Relaxed structures: PtPd5

Films of PtPd5 with (100) faces were cut to different thicknesses. Each has the bulk's composition, and bare surfaces. Indices refer to the conventional cell of the ordered crystal (C2/m). On the cubic axes of the simpler crystal in which Pd and Pt aren't told apart, (100) is of the type {111}. The in-plane lattice was held at the bulk's, and all atoms relaxed.

The (100) surface of PtPd5 (C2/m), 4.5 Å film, relaxed in r2SCAN:
12
Lattice="8.2991 0 0 0 4.7863 0 0 0 15.2412" pbc="T T F"
Pd 2.72 1.59 6.446
Pd 5.579 1.59 6.446
Pd 4.15 3.963 6.419
Pd 1.359 3.99 6.494
Pd 6.94 3.99 6.494
Pt 0 1.6 6.607
Pt 4.15 0.789 8.634
Pd 2.791 3.185 8.748
Pd 5.508 3.185 8.748
Pd 1.429 0.798 8.796
Pd 6.87 0.798 8.796
Pd 0 3.212 8.822

The (100) surface of PtPd5 (C2/m), 4.5 Å film, relaxed in PBEsol:
12
Lattice="8.2346 0 0 0 4.7484 0 0 0 15.2412" pbc="T T F"
Pd 4.117 3.938 6.441
Pd 2.708 1.582 6.461
Pd 5.527 1.582 6.461
Pd 1.351 3.957 6.501
Pd 6.883 3.957 6.501
Pt 0 1.583 6.606
Pt 4.117 0.786 8.635
Pd 2.766 3.161 8.74
Pd 5.469 3.161 8.74
Pd 1.409 0.788 8.78
Pd 6.825 0.788 8.78
Pd 0 3.181 8.8

The (100) surface of PtPd5 (C2/m), 6.7 Å film, relaxed in r2SCAN:
18
Lattice="8.2991 0 0 0 4.7863 0 0 0 17.4825" pbc="T T F"
Pd 1.366 4.009 6.428
Pd 6.933 4.009 6.428
Pt 0 1.626 6.542
Pd 2.741 1.613 6.482
Pd 5.558 1.613 6.482
Pd 4.15 4.02 6.484
Pd 1.404 0.795 8.741
Pt 4.15 0.795 8.741
Pd 6.895 0.795 8.741
Pd 0 3.188 8.741
Pd 2.771 3.188 8.741
Pd 5.529 3.188 8.741
Pt 0 4.75 10.94
Pd 4.15 2.355 10.999
Pd 2.741 4.762 11.001
Pd 5.558 4.762 11.001
Pd 1.366 2.367 11.055
Pd 6.933 2.367 11.055

The (100) surface of PtPd5 (C2/m), 6.7 Å film, relaxed in PBEsol:
18
Lattice="8.2346 0 0 0 4.7484 0 0 0 17.4825" pbc="T T F"
Pd 2.724 1.584 6.501
Pd 5.51 1.584 6.501
Pd 1.357 3.96 6.457
Pd 4.117 3.969 6.503
Pd 6.878 3.96 6.457
Pt 0 1.592 6.552
Pd 1.389 0.788 8.741
Pt 4.117 0.788 8.741
Pd 6.846 0.788 8.741
Pd 0 3.163 8.741
Pd 2.749 3.163 8.741
Pd 5.486 3.163 8.741
Pt 0 4.733 10.93
Pd 1.357 2.366 11.025
Pd 4.117 2.357 10.98
Pd 6.878 2.366 11.025
Pd 2.724 4.741 10.982
Pd 5.51 4.741 10.982

The (100) surface of PtPd5 (C2/m), 9.0 Å film, relaxed in r2SCAN:
24
Lattice="8.2991 0 0 0 4.7863 0 0 0 19.7237" pbc="T T F"
Pd 1.36 3.987 6.443
Pd 6.939 3.987 6.443
Pd 2.742 1.586 6.472
Pd 5.557 1.586 6.472
Pd 4.15 3.999 6.462
Pt 0 1.609 6.551
Pt 4.15 0.797 8.721
Pd 2.769 3.187 8.717
Pd 5.53 3.187 8.717
Pd 1.393 0.789 8.761
Pd 6.906 0.789 8.761
Pd 0 3.201 8.766
Pd 2.756 0.001 10.963
Pd 5.543 0.001 10.963
Pd 1.381 2.39 11.006
Pd 4.15 2.376 10.957
Pd 6.918 2.39 11.006
Pt 0 4.78 11.003
Pt 4.15 3.968 13.173
Pd 0 1.577 13.262
Pd 2.789 1.59 13.281
Pd 5.51 1.59 13.281
Pd 1.407 3.991 13.252
Pd 6.892 3.991 13.252

The (100) surface of PtPd5 (C2/m), 9.0 Å film, relaxed in PBEsol:
24
Lattice="8.2346 0 0 0 4.7484 0 0 0 19.7237" pbc="T T F"
Pd 2.726 1.575 6.499
Pd 5.509 1.575 6.499
Pd 1.352 3.955 6.475
Pd 4.117 3.965 6.492
Pd 6.882 3.955 6.475
Pt 0 1.591 6.566
Pt 4.117 0.79 8.731
Pd 2.748 3.161 8.731
Pd 5.487 3.161 8.731
Pd 1.38 0.784 8.764
Pd 6.855 0.784 8.764
Pd 0 3.173 8.768
Pd 2.738 0 10.959
Pd 5.497 0 10.959
Pd 1.37 2.371 10.993
Pd 4.117 2.359 10.955
Pd 6.865 2.371 10.993
Pt 0 4.742 10.993
Pd 0 1.568 13.232
Pd 2.765 1.578 13.249
Pd 5.47 1.578 13.249
Pt 4.117 3.942 13.158
Pd 1.392 3.958 13.224
Pd 6.843 3.958 13.224
